Relaxed crystal structures

Sr3Al2W2O12 (P-4m2), relaxed in r2SCAN:
{"group": "P-4m2", "cell": {"a": 5.403, "c": 7.684}, "sites": [["Sr", "1a", 0, 0, 0], ["Sr", "1b", 0.5, 0.5, 0], ["Sr", "1c", 0.5, 0.5, 0.5], ["Al", "2g", 0, 0.5, 0.2507], ["W", "2g", 0, 0.5, 0.7395], ["O", "2g", 0, 0.5, 0.0002], ["O", "2g", 0, 0.5, 0.4986], ["O", "8l", 0.2541, 0.2546, 0.2462]]}

Sr3Cr2W2O12 (P-4m2), relaxed in r2SCAN:
{"group": "P-4m2", "cell": {"a": 5.474, "c": 7.779}, "sites": [["Sr", "1a", 0, 0, 0], ["Sr", "1b", 0.5, 0.5, 0], ["Sr", "1c", 0.5, 0.5, 0.5], ["Cr", "2g", 0, 0.5, 0.2502], ["W", "2g", 0, 0.5, 0.7404], ["O", "2g", 0, 0.5, 0.5032], ["O", "2g", 0, 0.5, 0.9977], ["O", "8l", 0.2515, 0.2582, 0.7553]]}

Sr3Cr2W2O12 (R3m), relaxed in r2SCAN:
{"group": "R3m", "cell": {"a": 5.479, "c": 26.896}, "sites": [["Sr", "3a", 0, 0, 0.253], ["Sr", "3a", 0, 0, 0.4977], ["Sr", "3a", 0, 0, 0.7468], ["Cr", "3a", 0, 0, 0.1232], ["Cr", "3a", 0, 0, 0.6268], ["W", "3a", 0, 0, 0.3731], ["W", "3a", 0, 0, 0.8771], ["O", "9b", 0.498, 0.502, 0.0007], ["O", "9b", 0.4989, 0.5011, 0.2482], ["O", "9b", 0.4978, 0.5022, 0.5009], ["O", "9b", 0.506, 0.494, 0.7515]]}

SrTiWO6 (F-43m), relaxed in r2SCAN:
{"group": "F-43m", "cell": {"a": 7.723}, "sites": [["Sr", "4c", 0.25, 0.25, 0.25], ["Ti", "4a", 0, 0, 0], ["W", "4b", 0.5, 0.5, 0.5], ["O", "24f", 0.2526, 0, 0]]}

Sr3Co2W2O12 (P-4m2), relaxed in r2SCAN:
{"group": "P-4m2", "cell": {"a": 5.388, "c": 7.661}, "sites": [["Sr", "1a", 0, 0, 0], ["Sr", "1b", 0.5, 0.5, 0], ["Sr", "1c", 0.5, 0.5, 0.5], ["Co", "2g", 0, 0.5, 0.2505], ["W", "2g", 0, 0.5, 0.7383], ["O", "2g", 0, 0.5, 0.0007], ["O", "2g", 0, 0.5, 0.4984], ["O", "8l", 0.2543, 0.2546, 0.2459]]}

Sr3Cr2W2O12 (R-3m), relaxed in r2SCAN:
{"group": "R-3m", "cell": {"a": 5.482, "c": 26.912}, "sites": [["Sr", "6c", 0, 0, 0.2451], ["Sr", "3b", 0, 0, 0.5], ["Cr", "6c", 0, 0, 0.126], ["W", "6c", 0, 0, 0.3763], ["O", "9e", 0.5, 0, 0], ["O", "9d", 0.5, 0, 0.5], ["O", "18h", 0.5053, 0.4947, 0.7496]]}
